Relaxed structures from a DFT study of interstitial H near the interface of amorphous Al2O3 on β-Ga2O3(-201)

They can include metastable forms and reference structures, such as a clean host or a free molecule. Learned potentials proposed many of the starting structures, and made any amorphous part.

A periodic cell (Al96Ga120HO324, net moment 1 μB), relaxed in HSE06:
541
Lattice="10.9108 10.5813 0 -10.2616 10.5813 0 0 0 25.3893" pbc="T T T"
Al 0.447 9.917 0.03
Al 0.795 20.52 0.028
Ga -4.618 8.679 0.125
Ga 6.027 8.718 0.164
Ga 3.998 17.246 0.217
Ga 1.598 4.283 0.321
Ga -0.705 2.264 0.355
Ga -2.438 10.73 0.421
Ga 8.192 10.746 0.438
Ga -0.393 12.828 0.364
Ga 2.014 14.824 0.445
Ga 3.815 6.416 0.532
O -5.142 6.942 0.777
O 3.702 15.439 0.814
O 5.551 7.011 0.91
O 3.279 4.708 0.963
O -2.978 9.075 1.024
O 7.647 9.096 1.043
O 0.974 2.704 1.073
O 0.325 5.518 1.12
O -5.821 9.934 1.105
O 4.767 9.937 1.098
O 1.326 13.236 1.052
O 0.727 16.093 1.072
O -2.23 6.139 1.176
O -0.668 11.041 1.173
O 9.936 11.055 1.177
O 4.21 12.478 1.231
O -4.038 14.588 1.171
O 6.525 14.59 1.161
O -1.847 16.716 1.196
O -0.092 8.486 1.314
O -8.736 10.429 1.321
O 1.851 10.399 1.309
O -3.615 12.003 1.278
O 6.979 12.008 1.258
O -6.378 12.458 1.264
O 2.94 18.274 1.299
O 0.236 19.075 1.326
O -1.784 3.381 1.415
O 2.646 7.62 1.358
O -1.414 13.962 1.452
Ga -4.126 5.89 2.014
Ga 4.67 14.345 2.078
Ga -3.736 16.451 2.092
Ga -1.903 8.024 2.19
Ga 3.22 9.248 2.167
Ga -7.367 9.276 2.176
Ga -8.202 12.193 2.22
Ga 2.406 12.17 2.219
Ga -5.942 14.268 2.172
Ga -1.547 18.612 2.211
Ga 1.032 7.171 2.271
Ga 1.377 17.773 2.264
Ga -5.194 11.347 2.42
Ga 5.395 11.368 2.409
Ga -1.194 4.942 2.472
Ga -2.984 13.472 2.473
Ga 7.593 13.483 2.483
Ga -0.853 15.524 2.491
Ga 0.261 10.098 2.626
Ga 0.594 20.691 2.632
O 4.92 5.32 3.104
O 3.089 13.789 3.142
O 5.267 15.89 3.117
O -3.474 7.367 3.155
O 7.17 7.37 3.213
O 2.766 3.136 3.258
O -0.701 6.723 3.276
O -6.945 10.942 3.303
O 3.642 10.956 3.292
O 5.829 13.098 3.332
O -0.343 17.294 3.276
O -2.913 4.634 3.364
O -6.294 8.179 3.428
O 4.298 8.18 3.449
O 1.479 8.828 3.425
O -1.334 9.455 3.444
O -4.752 13.101 3.35
O -2.592 15.225 3.37
O 2.411 16.603 3.434
O 1.816 19.412 3.421
O 0.62 1.08 3.481
O 2.07 6.01 3.469
O 9.269 9.461 3.459
O -4.128 10.249 3.521
O 6.459 10.249 3.506
O 0.949 11.658 3.465
O -0.069 3.922 3.586
O -1.936 12.347 3.61
O 8.647 12.343 3.602
O 0.277 14.503 3.583
Ga 3.778 6.493 3.987
Ga -4.6 8.532 4.026
Ga 5.998 8.532 4.031
Ga 4.119 17.07 3.962
Ga 1.656 4.332 4.086
Ga 2.001 14.93 4.075
Ga -0.583 2.26 4.157
Ga -2.466 10.683 4.162
Ga 8.117 10.683 4.16
Ga -0.248 12.839 4.151
Ga -0.825 6.876 5.146
Ga -0.496 17.458 5.147
Ga -3.017 4.763 5.21
Ga -7.066 11.1 5.155
Ga 3.527 11.091 5.153
Ga -4.878 13.22 5.215
Ga 5.711 13.22 5.193
Ga -2.693 15.345 5.226
Ga 1.385 8.948 5.263
Ga 1.716 19.53 5.263
O -1.316 5.203 5.737
O -5.364 11.533 5.721
O 5.226 11.532 5.712
O 7.405 13.658 5.75
O -0.986 15.781 5.728
O 1.188 17.853 5.746
O 0.855 7.274 5.755
O -7.51 9.429 5.757
O 3.073 9.426 5.756
O -3.179 13.658 5.755
O 3.676 6.598 5.886
O -4.715 8.702 5.908
O 5.874 8.704 5.912
O 1.835 15.059 5.938
O 4.005 17.176 5.869
O -0.709 2.38 6.005
O 1.499 4.476 5.954
O -4.163 5.952 5.961
O -1.968 8.05 5.965
O 0.214 10.16 5.997
O -2.569 10.834 6.002
O 8.018 10.831 6
O -8.19 12.282 5.991
O 2.399 12.285 5.97
O -0.379 12.963 5.999
O -6.024 14.416 5.965
O 4.562 14.411 5.95
O -3.843 16.534 5.966
O -1.637 18.628 5.97
O 0.543 20.738 6.001
Ga -6.479 8.348 6.948
Ga 5.186 15.958 6.948
Ga 0.509 1.129 6.998
Ga 2.684 3.246 6.986
Ga -0.291 4.138 6.996
Ga 4.859 5.379 6.964
Ga 1.903 6.227 6.971
Ga -3.526 7.485 6.967
Ga 7.061 7.487 6.971
Ga 4.104 8.349 6.953
Ga -1.349 9.586 6.997
Ga 9.24 9.585 6.997
Ga -4.327 10.479 6.981
Ga 6.261 10.479 6.978
Ga 0.836 11.712 6.99
Ga -2.148 12.603 7.019
Ga 8.436 12.606 7.017
Ga 3.014 13.826 6.976
Ga 0.038 14.717 6.99
Ga 2.236 16.807 6.961
O 0.919 2.898 8.006
O -1.855 3.572 8.012
O 3.11 5.023 8.001
O 0.349 5.66 8.01
O -5.303 7.124 7.982
O 5.283 7.125 7.988
O 2.528 7.782 7.959
O -3.124 9.231 7.999
O 7.464 9.229 7.999
O -5.868 9.892 7.981
O 4.718 9.894 7.978
O -0.943 11.359 8.011
O 9.642 11.357 8.012
O -3.715 12.029 8.001
O 6.871 12.027 7.999
O 1.249 13.479 7.997
O -1.527 14.154 8.007
O 3.438 15.602 7.991
O 0.678 16.239 7.998
O 2.856 18.359 7.954
O -2.496 6.422 8.226
O -0.31 8.522 8.229
O -8.714 10.64 8.231
O 1.873 10.642 8.223
O -6.532 12.769 8.22
O 4.055 12.767 8.212
O -4.36 14.897 8.225
O 6.224 14.898 8.217
O -2.168 17 8.223
O 0.018 19.099 8.229
Ga -3.005 4.76 8.807
Ga -0.804 6.848 8.8
Ga 1.386 8.96 8.779
Ga -7.017 11.085 8.767
Ga 3.569 11.086 8.765
Ga -4.853 13.224 8.798
Ga 5.734 13.225 8.792
Ga -2.676 15.339 8.81
Ga -0.475 17.425 8.795
Ga 1.715 19.536 8.778
Ga -5.406 7.25 9.849
Ga 0.796 3.04 9.864
Ga 2.988 5.148 9.87
Ga 5.18 7.248 9.854
Ga -3.231 9.36 9.862
Ga 7.357 9.359 9.861
Ga -1.059 11.488 9.868
Ga 9.528 11.487 9.868
Ga 1.123 13.62 9.857
Ga 3.315 15.729 9.861
O 0.313 1.354 10.411
O 2.496 3.466 10.409
O 4.68 5.582 10.437
O -3.718 7.683 10.425
O 6.87 7.68 10.424
O -1.541 9.806 10.417
O 9.046 9.804 10.416
O 0.639 11.935 10.406
O 2.823 14.047 10.401
O 5.005 16.164 10.432
O -0.362 4.234 10.641
O -6.57 8.432 10.626
O 4.015 8.432 10.627
O 1.264 9.086 10.637
O -4.391 10.567 10.621
O 6.196 10.565 10.617
O -7.131 11.213 10.628
O 3.455 11.213 10.625
O -2.216 12.687 10.64
O 8.371 12.688 10.639
O -0.036 14.812 10.635
O 1.591 19.664 10.636
O -3.106 4.889 10.674
O 1.836 6.334 10.676
O -0.91 6.987 10.665
O -4.959 13.348 10.66
O 5.628 13.348 10.654
O -2.78 15.469 10.675
O 2.164 16.914 10.669
O -0.583 17.565 10.66
Ga -5.939 9.981 11.627
Ga 4.647 9.982 11.624
Ga -8.902 10.858 11.63
Ga 1.683 10.859 11.629
Ga 6.811 12.107 11.645
Ga -1.915 3.655 11.658
Ga 0.262 5.763 11.689
Ga -2.691 6.631 11.715
Ga 2.46 7.872 11.666
Ga -0.497 8.734 11.669
Ga -3.776 12.106 11.65
Ga -6.724 12.989 11.667
Ga 3.863 12.991 11.662
Ga -1.589 14.235 11.658
Ga -4.558 15.108 11.714
Ga 6.029 15.11 11.71
Ga 0.59 16.343 11.683
Ga -2.364 17.209 11.712
Ga 2.787 18.45 11.664
Ga -0.169 19.314 11.666
O 0.119 10.292 12.621
O -8.276 12.392 12.633
O 2.311 12.394 12.629
O 0.445 20.871 12.621
O -4.262 6.071 12.699
O -2.061 8.18 12.66
O -7.707 9.61 12.668
O 2.878 9.612 12.667
O -5.528 11.755 12.718
O 5.061 11.756 12.711
O -3.329 13.88 12.739
O 7.257 13.882 12.736
O -6.135 14.542 12.661
O 4.453 14.542 12.656
O -3.936 16.652 12.698
O -1.733 18.758 12.655
O -0.871 2.582 12.836
O -1.465 5.42 12.775
O 0.685 7.541 12.788
O -4.902 8.914 12.839
O 5.685 8.914 12.834
O -2.74 11.029 12.843
O 7.848 11.03 12.837
O -0.546 13.161 12.835
O -1.137 15.998 12.77
O 1.012 18.119 12.784
O 1.299 4.68 12.859
O 1.627 15.261 12.853
O 3.465 6.846 12.954
O 3.792 17.426 12.953
Ga -1.043 11.484 13.348
Ga 9.545 11.484 13.345
Ga 0.823 3.001 13.39
Ga -3.219 9.354 13.417
Ga 7.37 9.354 13.408
Ga 1.148 13.584 13.385
Ga 2.967 5.151 13.457
Ga -5.422 7.273 13.466
Ga 5.164 7.274 13.46
Ga 3.294 15.731 13.454
Al -7.791 9.734 14.435
Al 2.793 9.737 14.434
Al -5.594 11.793 14.522
Al 4.998 11.795 14.514
Al -3.373 13.962 14.536
Al 7.215 13.965 14.533
Al -1.443 5.497 14.597
Al 0.559 7.649 14.602
Al -1.116 16.077 14.592
Al 0.888 18.227 14.597
O -6.137 10.155 14.941
O 4.451 10.158 14.932
O -3.966 12.342 14.999
O 6.625 12.345 14.992
O -2.039 3.878 15.073
O 0.19 5.981 15.115
O -8.964 10.825 15.143
O 1.621 10.833 15.136
O -1.714 14.459 15.07
O 0.517 16.56 15.112
O 0.739 2.906 15.215
O 2.16 8.245 15.157
O 7.271 9.494 15.247
O -1.179 11.564 15.183
O 9.412 11.565 15.18
O 1.063 13.497 15.212
O -4.592 15.112 15.206
O 5.995 15.112 15.211
O 2.488 18.821 15.156
O 2.879 5.044 15.264
O -2.569 6.678 15.316
O -5.242 7.375 15.31
O 5.346 7.377 15.303
O -3.32 9.493 15.258
O 3.206 15.624 15.261
O -2.241 17.259 15.307
O -0.603 8.761 15.402
O -6.734 12.891 15.363
O 3.856 12.893 15.353
O -0.273 19.341 15.392
Al -4.147 6.072 15.917
Al -3.821 16.654 15.907
Al -8.406 12.291 16.006
Al 2.181 12.3 15.993
Al -2.954 11.26 16.113
Al 7.638 11.258 16.104
Al -6.2 14.483 16.104
Al 4.388 14.481 16.102
Al -0.939 2.732 16.205
Al -5.021 9.056 16.165
Al 5.57 9.058 16.153
Al -0.09 10.363 16.17
Al 10.5 10.358 16.167
Al -0.619 13.318 16.206
Al 1.366 5.166 16.446
Al -2.131 8.299 16.426
Al 8.462 8.301 16.415
Al 1.691 15.745 16.443
Al 2.334 8.325 16.961
O 5.971 10.714 17.04
Al 2.661 18.898 16.958
O 0.109 1.372 17.116
O -4.622 10.709 17.058
O 0.427 11.964 17.113
O -2.293 12.848 17.055
O 8.301 12.84 17.058
O -0.095 4.174 17.177
O 3.946 9.06 17.24
O -1.871 10.214 17.237
O 8.723 10.21 17.227
O 0.226 14.759 17.178
O 1.498 6.797 17.34
O -3.838 8.082 17.338
O 6.756 8.088 17.324
O -6.639 9.047 17.254
O 1.829 17.371 17.341
O 2.66 4.197 17.434
O -3.66 5.252 17.391
O 1.039 9.475 17.442
O 2.985 14.771 17.428
O -3.334 15.84 17.383
O 1.359 20.039 17.448
O -7.661 11.611 17.543
O 2.926 11.627 17.53
O -1.283 7.194 17.7
O -5.166 14.117 17.664
O 5.419 14.102 17.668
O -0.95 17.78 17.691
Al -6.173 10.718 17.912
Al 4.418 10.734 17.883
Al -3.29 13.993 18.076
Al 7.302 13.989 18.077
Al -9.189 11.007 18.278
Al 1.401 11.025 18.266
Al -2.054 16.535 18.343
Al -2.383 5.947 18.359
Al 3.816 4.127 18.728
Al 0.315 7.415 18.682
Al 4.138 14.705 18.726
Al 0.649 18.006 18.683
Al -2.488 11.12 18.816
Al 8.12 11.127 18.807
Al -0.371 4.104 18.907
Al -0.053 14.696 18.907
O -2.121 4.258 18.967
O -1.804 14.847 18.965
Al -3.965 8.268 19.111
Al 6.636 8.28 19.093
O -3.649 12.505 19.158
O 6.954 12.505 19.16
O 0.427 16.334 19.55
O 0.105 5.747 19.55
O 2.102 7.918 19.609
O 4.694 11.047 19.628
O 2.419 18.48 19.624
O 4.157 5.569 19.678
O -3.109 6.804 19.719
O -5.669 8.339 19.714
O 4.922 8.345 19.673
O -3.055 9.633 19.704
O 7.549 9.639 19.689
O -5.9 11.02 19.661
O 4.497 16.149 19.663
O -2.772 17.399 19.703
O 0.453 2.857 19.835
O -0.296 8.595 19.9
O -9.107 10.743 19.944
O 1.454 10.783 19.935
O -1.155 11.276 19.905
O 9.459 11.268 19.891
O 0.768 13.47 19.86
O 0.031 19.161 19.921
O -6.776 13.511 19.982
O 3.801 13.529 20
Al 3.607 7.192 20.106
Al 3.925 17.759 20.117
Al -5.054 12.651 20.276
Al 5.54 12.661 20.266
Al 4.435 9.73 20.743
Al 1.932 3.042 20.789
Al 1.214 9.122 20.801
Al -6.185 9.712 20.791
Al 2.249 13.656 20.812
Al 1.546 19.682 20.839
Al -0.065 1.268 20.897
Al -1.542 9.608 20.859
Al 9.053 9.612 20.859
Al 0.237 11.87 20.896
O -4.47 14.304 20.977
O 6.132 14.307 20.967
Al 5.012 5.305 21.349
Al 0.33 5.809 21.299
Al 5.35 15.883 21.337
Al 0.644 16.399 21.297
Al -2.601 6.494 21.394
Al -2.26 17.074 21.369
O 1.657 4.628 21.619
O 2.911 9.486 21.689
O 1.991 15.251 21.654
O -1.347 5.236 21.84
O -6.507 6.858 21.8
O 4.114 6.907 21.793
O -7.684 9.413 21.759
O -1.026 15.814 21.831
O 1.563 1.798 21.926
O -1.953 8.038 21.909
O 0.006 10.246 21.911
O -1.634 18.615 21.923
O 0.334 20.816 21.913
O 6.42 6.245 22.044
O 0.898 7.326 21.982
O 5.615 9.346 21.98
O -4.871 12.058 21.974
O 5.72 12.068 21.964
O 1.863 12.424 21.955
O 1.211 17.896 22.005
O -4.184 6.246 22.07
O -5.068 9.325 22.09
O -1.085 2.21 22.246
O -0.792 12.793 22.246
O -2.456 10.53 22.34
O 8.152 10.552 22.327
O 4.247 4.416 22.749
Al 5.553 7.698 22.72
Al 6.49 10.671 22.734
Al -5.115 7.645 22.82
Al -4.12 10.653 22.754
Al -4.69 13.721 22.764
Al 5.93 13.724 22.759
O 4.61 14.995 22.765
Al -1.692 3.735 22.909
Al -1.4 14.319 22.907
Al 2.585 4.701 23.154
Al -1.01 11.228 23.215
Al 9.596 11.224 23.216
Al 2.971 15.375 23.154
O -3.393 3.693 23.493
Al -7.485 9.382 23.548
Al 2.971 9.558 23.453
O -3.1 14.278 23.491
Al -8.523 12.248 23.648
Al 0.895 7.328 23.721
Al -1.998 8.328 23.652
Al 2.009 12.368 23.681
Al 1.285 17.951 23.734
Al -1.645 18.883 23.669
O -3.695 7.983 23.978
O 6.893 7.985 23.988
O 4.275 8.409 23.981
O 2.095 3.316 24.13
O -7.205 11.077 24.093
O 3.329 11.184 24.085
O 2.35 14.04 24.136
O 1.796 5.885 24.196
O -0.807 7.066 24.241
O -6.33 8.138 24.184
O 1.506 8.917 24.238
O 2.515 16.732 24.212
O -0.414 17.625 24.247
H 3.826 7.571 24.303
O 1.846 19.525 24.262
O 0.24 1.006 24.353
O -0.848 4.155 24.43
O -1.181 9.738 24.403
O 9.413 9.725 24.407
O 0.545 11.607 24.353
O -5.018 12.998 24.412
O 5.596 13 24.402
O -0.548 14.737 24.417
O -4.395 10.505 24.509
O 6.163 10.497 24.479
O -2.015 12.266 24.699
O 8.593 12.253 24.685
Al -5.787 11.543 25.149
Al 4.798 11.559 25.125
Al -3.47 13.461 25.144
Al 7.144 13.453 25.15
Al -1.038 5.68 25.302
Al -0.68 16.242 25.309
